Relaxed surfaces of RhPr3Te4 (P32)

Miller indices refer to the conventional cell with roughly a = 13.7 Å, c = 8.4 Å. A slab's termination, or an adsorbate's site, needn't be the most stable one. Unless it was free, the lattice is the bulk crystal's, which may come from another functional.

A (10-10) slab (18 Pr, 6 Rh and 24 Te atoms), relaxed in r2SCAN+rVV10 with the first 20 atoms held:
48
Lattice="8.3878 0 0 0 13.7238 0 0 0 29.2777" pbc="T T F"
Pr 0.701 3.99 12.296
Pr 4.905 0.524 12.379
Rh 0.689 10.846 12.366
Rh 6.281 3.144 12.827
Te 6.506 5.746 13.526
Te 8.028 1.226 13.634
Te 2.436 12.505 13.624
Te 3.733 3.355 13.715
Te 1.25 9.1 14.351
Te 5.533 9.159 14.35
Pr 3.513 6.597 14.807
Pr 7.701 11.768 14.859
Te 0.969 4.753 15.607
Te 5.232 13.717 15.746
Pr 2.109 1.432 15.767
Pr 6.329 3.168 15.814
Rh 3.493 4.031 16.313
Pr 7.671 7.438 16.297
Pr 3.533 10.859 16.339
Rh 0.697 9.995 16.837
Te 7.536 13.389 7.446
Pr 4.924 1.23 8.207
Pr 6.489 10.746 8.772
Te 3.826 12.335 9.528
Te 5.362 7.847 9.708
Te 0.968 10.045 9.745
Rh 6.383 13.501 9.954
Te 2.702 2.417 10.187
Te 6.892 2.505 10.285
Pr 0.803 13.345 10.672
Pr 4.675 4.894 11.016
Te 2.133 6.73 11.706
Pr 3.469 9.858 11.794
Te 6.55 11.552 11.828
Pr 7.632 8.338 11.893
Te 0.914 12.602 17.422
Te 5.238 5.769 17.513
Rh 3.424 13.425 17.714
Te 6.544 10.152 17.913
Te 1.987 7.931 18.065
Te 8.289 2.414 18.407
Te 4.102 2.241 18.459
Pr 2.187 4.806 18.54
Pr 6.289 13.366 18.783
Pr 0.763 10.414 19.716
Te 3.678 11.724 19.89
Pr 1.788 0.51 20.022
Te 7.859 12.703 21.473

A (10-10) slab (36 Pr, 12 Rh and 48 Te atoms), relaxed in r2SCAN+rVV10 with the first 42 atoms held:
96
Lattice="13.7238 0 0 0 16.7756 0 0 0 27.4161" pbc="T T F"
Te 5.746 1.882 11.543
Te 5.746 10.27 11.543
Te 12.505 5.952 11.64
Te 12.505 14.339 11.64
Te 1.226 0.36 11.651
Te 3.355 4.654 11.732
Te 1.226 8.748 11.651
Te 3.355 13.042 11.732
Te 9.159 2.854 12.367
Te 9.1 7.138 12.368
Te 9.159 11.242 12.367
Te 9.1 15.526 12.368
Pr 6.597 4.875 12.824
Pr 6.597 13.263 12.824
Pr 11.768 0.687 12.876
Pr 11.768 9.075 12.876
Te 4.753 7.419 13.624
Te 4.753 15.807 13.624
Pr 3.168 2.059 13.831
Te 13.717 3.156 13.763
Pr 1.432 6.279 13.784
Pr 3.168 10.447 13.831
Te 13.717 11.543 13.763
Pr 1.432 14.667 13.784
Pr 7.438 0.717 14.314
Rh 4.031 4.894 14.33
Pr 7.438 9.104 14.314
Rh 4.031 13.282 14.33
Pr 10.859 4.855 14.356
Pr 10.859 13.243 14.356
Rh 9.995 7.69 14.853
Rh 9.995 16.078 14.853
Te 5.699 3.168 15.59
Te 12.583 7.45 15.567
Te 5.699 11.556 15.59
Te 12.583 15.838 15.567
Te 8.07 5.964 15.668
Te 8.07 14.351 15.668
Te 10.245 1.827 15.832
Rh 13.458 4.903 15.828
Te 10.245 10.215 15.832
Rh 13.458 13.291 15.828
Te 10.497 7.016 7.803
Te 10.497 15.404 7.803
Rh 13.713 1.876 8.128
Rh 13.713 10.264 8.128
Te 2.621 1.424 8.22
Te 2.621 9.812 8.22
Te 2.097 5.627 8.348
Te 2.097 14.015 8.348
Pr 13.455 7.784 8.912
Pr 13.455 16.172 8.912
Pr 4.526 3.766 9.012
Pr 4.526 12.153 9.012
Te 11.42 2.057 9.43
Te 11.42 10.445 9.43
Te 6.762 6.068 9.599
Te 6.762 14.455 9.599
Pr 8.494 0.589 9.782
Pr 8.494 8.977 9.782
Pr 9.942 4.983 10.059
Pr 9.942 13.371 10.059
Pr 0.576 3.388 10.329
Pr 3.884 7.619 10.301
Pr 0.576 11.776 10.329
Pr 3.884 16.007 10.301
Rh 10.818 7.875 10.425
Rh 10.818 16.263 10.425
Rh 3.147 2.086 10.892
Rh 3.147 10.474 10.892
Te 2.354 4.4 16.339
Te 2.354 12.788 16.339
Te 2.423 0.067 16.762
Pr 4.996 6.371 16.775
Te 2.423 8.455 16.762
Pr 4.996 14.759 16.775
Pr 13.474 2.103 17.121
Pr 13.474 10.491 17.121
Pr 8.164 3.464 17.648
Pr 8.164 11.852 17.648
Te 11.332 4.651 17.821
Pr 10.046 7.663 17.761
Te 11.332 13.039 17.821
Pr 10.046 16.051 17.761
Te 6.886 0.536 17.892
Te 6.886 8.924 17.892
Pr 3.944 2.555 18.314
Pr 0.375 6.212 18.335
Pr 3.944 10.943 18.314
Pr 0.375 14.6 18.335
Te 5.921 4.772 19.381
Te 5.921 13.16 19.381
Te 12.394 0.251 19.526
Te 12.394 8.639 19.526
Te 1.301 3.425 19.683
Te 1.301 11.813 19.683

A (20-21) slab (54 Pr, 18 Rh and 72 Te atoms), relaxed in r2SCAN+rVV10 with the first 57 atoms held:
144
Lattice="13.7238 0 0 6.8619 20.5591 0 0 0 30.1456" pbc="T T F"
Pr 13.2 0.552 12.221
Pr 6.309 7.356 12.19
Pr 13.148 14.259 12.169
Te 2.214 2.248 12.639
Te 3.573 5.652 12.629
Te 15.832 16.034 12.58
Te 17.231 19.383 12.634
Te 9.035 9.051 12.668
Te 10.34 12.476 12.766
Rh 10.58 1.416 13.383
Pr 5.447 3.104 13.355
Pr 14.027 4.878 13.415
Pr 12.28 9.956 13.407
Pr 7.091 11.682 13.422
Rh 10.591 15.101 13.427
Pr 19.154 16.871 13.37
Pr 13.988 18.572 13.398
Te 7.978 1.195 14.083
Te 14.999 8.083 14.129
Te 8.003 14.885 14.148
Te 11.455 6.787 14.181
Te 4.566 13.65 14.168
Te 11.427 20.485 14.194
Rh 2.878 3.964 14.623
Pr 9.734 4.014 14.573
Pr 16.614 10.851 14.624
Rh 16.555 17.685 14.616
Pr 9.727 17.703 14.659
Te 5.615 9.097 15.034
Te 12.498 2.375 15.052
Te 6.932 5.637 15.081
Te 13.769 12.594 15.117
Te 12.516 16.039 15.09
Te 6.868 19.432 15.159
Pr 8.83 8.22 15.806
Rh 14.026 9.986 15.811
Pr 15.743 15.095 15.826
Rh 7.128 16.812 15.833
Pr 17.418 20.287 15.848
Pr 1.956 1.4 15.861
Pr 3.761 6.525 15.865
Pr 10.569 13.397 15.866
Te 11.426 10.165 16.512
Te 4.623 3.274 16.566
Te 8.039 11.448 16.551
Te 18.26 16.97 16.582
Te 14.886 18.366 16.642
Te 14.943 4.663 16.659
Pr 6.286 0.544 17.018
Pr 6.309 14.2 17.039
Pr 13.2 7.397 17.07
Te 8.97 2.319 17.429
Te 10.369 5.668 17.483
Te 15.938 9.092 17.488
Te 17.297 12.496 17.478
Te 9.035 15.895 17.517
Te 10.34 19.32 17.615
Te 9.63 17.873 7.351
Te 17.022 12.119 7.602
Te 9.921 4.741 7.974
Pr 5.368 10.002 8.68
Pr 12.192 16.804 8.716
Pr 12.29 2.907 8.766
Pr 14.144 12.091 8.778
Rh 17.334 14.855 8.821
Pr 7.116 18.792 8.848
Pr 7.056 5.069 8.904
Rh 10.536 8.385 8.909
Te 14.79 15.159 8.96
Te 1.399 1.276 9.142
Te 4.343 6.828 9.085
Te 7.955 8.111 9.056
Te 18.048 20.5 9.101
Te 11.271 13.691 9.249
Te 12.753 9.335 9.892
Rh 16.599 10.901 9.908
Te 5.686 16.119 9.856
Rh 9.74 17.797 9.93
Te 5.64 2.355 9.981
Pr 2.902 4.029 10.006
Te 13.817 5.65 10.023
Pr 16.588 17.603 9.958
Pr 9.816 10.81 10.067
Te 6.999 12.503 10.128
Te 13.824 19.327 10.072
Pr 10.67 6.608 10.8
Pr 15.71 8.277 10.929
Pr 17.61 13.435 10.934
Pr 8.813 1.364 10.975
Rh 14.016 3.106 10.99
Rh 7.098 9.908 10.998
Pr 8.847 15.142 10.973
Pr 10.681 20.246 10.96
Te 11.417 3.298 11.698
Te 8.081 4.654 11.746
Te 4.536 10.03 11.801
Te 14.891 11.583 11.844
Te 11.505 16.997 11.79
Te 8.023 18.412 11.86
Rh 3.72 1.361 18.217
Rh 10.575 8.243 18.196
Pr 12.254 3.178 18.276
Pr 7.05 4.82 18.341
Pr 5.465 10.047 18.289
Pr 13.941 11.7 18.335
Pr 12.236 16.827 18.318
Pr 6.999 18.548 18.344
Te 7.967 8.034 18.794
Te 1.125 1.149 18.885
Te 14.96 14.85 18.862
Te 4.46 6.736 19.206
Te 18.14 20.391 19.221
Te 11.297 13.519 19.254
Rh 9.66 3.993 19.486
Pr 9.677 10.711 19.528
Rh 16.574 10.835 19.457
Pr 16.579 17.553 19.462
Pr 2.837 3.869 19.551
Te 5.634 15.932 19.827
Te 5.64 2.343 19.924
Te 12.489 9.237 19.904
Te 7.029 12.567 20.006
Te 13.836 5.762 20.094
Te 13.853 19.468 20.067
Rh 13.952 16.732 20.396
Rh 13.905 3.015 20.455
Pr 8.711 15.344 20.519
Pr 8.733 1.619 20.592
Pr 15.548 8.45 20.614
Pr 10.679 6.575 20.711
Pr 17.543 13.356 20.708
Pr 10.632 20.237 20.703
Te 8.019 18.371 21.384
Te 7.984 4.837 21.487
Pr 6.675 7.66 21.546
Te 4.574 10.042 21.456
Te 14.919 11.571 21.515
Te 11.386 16.882 21.528
Te 11.384 3.243 21.581
Pr 13.372 0.612 21.656
Pr 13.441 14.357 21.662
Te 2.304 2.118 22.32
Te 9.239 9.12 22.287
Te 16.092 15.92 22.258

A (01-11) slab (36 Pr, 12 Rh and 48 Te atoms), relaxed in r2SCAN+rVV10 with the first 48 atoms held:
96
Lattice="13.7238 0 0 -6.8619 14.5469 0 0 0 30.4431" pbc="T T F"
Rh 6.596 4.837 12.122
Pr 1.444 7.259 12.115
Rh -0.302 9.664 12.149
Pr -5.447 12.056 12.116
Pr 8.294 2.373 12.177
Te 2.238 0.721 12.292
Te 9.187 5.585 12.281
Te 2.298 10.365 12.33
Rh 10.893 3.618 12.993
Pr 3.997 3.662 13.01
Pr -2.89 8.475 13.012
Rh -2.878 13.323 12.978
Pr 3.99 13.273 13.028
Te 5.685 10.401 13.613
Te 5.643 0.811 13.68
Te -1.163 5.643 13.677
Pr 6.632 7.272 13.841
Pr -0.265 2.399 13.878
Pr -0.303 12.113 13.89
Te 3.384 6.614 14.633
Te 10.217 1.634 14.687
Te 6.856 4.158 14.741
Te -3.573 11.326 14.662
Te 6.792 13.778 14.652
Te -0.045 8.965 14.755
Pr 3.101 0.013 15.541
Pr 10.03 4.845 15.597
Pr 3.154 9.713 15.56
Te 2.297 3.191 15.792
Te 9.158 8.014 15.81
Te 2.269 12.877 15.8
Pr 7.386 1.217 16.415
Pr 0.576 6.014 16.416
Pr 7.415 10.884 16.365
Te 5.721 7.992 17.045
Te -1.116 3.078 17.061
Te -1.275 12.822 17.096
Pr 4.894 14.498 17.236
Rh 10.006 2.377 17.281
Pr 4.906 4.856 17.269
Rh 3.133 7.27 17.26
Pr -2.019 9.669 17.258
Te 4.648 1.632 18.111
Te 4.689 11.359 18.061
Te -5.615 13.725 18.111
Te 8.087 4.044 18.243
Te -2.108 6.422 18.191
Te 1.208 8.931 18.201
Te 2.547 2.146 7.739
Pr 3.242 4.931 8.925
Te 2.512 8.21 8.858
Pr 0.656 10.759 9.74
Pr 0.468 1.127 9.787
Pr 7.366 6.127 9.82
Te 5.842 3.244 10.035
Te 5.922 12.748 9.96
Te -1.189 7.938 10.208
Rh 3.278 2.365 10.405
Pr 4.935 9.714 10.529
Pr 5.058 0.122 10.622
Rh 3.365 12.022 10.625
Pr -1.819 4.932 10.678
Te 8.094 8.934 11.017
Te 1.25 13.795 10.998
Te 11.405 1.748 11.103
Te -2.267 11.426 11.135
Te 1.222 4.106 11.153
Te 4.67 6.555 11.301
Rh 6.627 9.666 18.904
Rh -0.261 14.544 18.928
Te 2.193 5.487 19.037
Te -4.551 10.405 19.029
Pr 1.318 12.147 19.077
Te 9.168 0.705 19.214
Pr 1.35 2.266 19.194
Pr 8.19 7.172 19.268
Rh 3.969 3.606 19.73
Rh -2.956 8.409 19.747
Pr 10.96 3.542 19.86
Pr 4.016 8.287 19.932
Pr -2.82 13.285 20.157
Te 12.488 0.659 20.413
Te -1.243 10.394 20.607
Pr 6.848 12.232 20.596
Pr 6.486 2.279 20.677
Te 5.616 5.545 20.72
Pr -0.256 7.203 20.695
Te -0.127 4.089 21.563
Te 6.618 9.198 21.631
Te 0.01 13.746 21.552
Te 3.456 1.734 21.683
Te 10.326 6.5 21.729
Pr 2.818 4.888 22.107
Pr -3.994 9.652 22.124
Te 2.206 7.955 22.529
Te -4.626 12.668 22.689
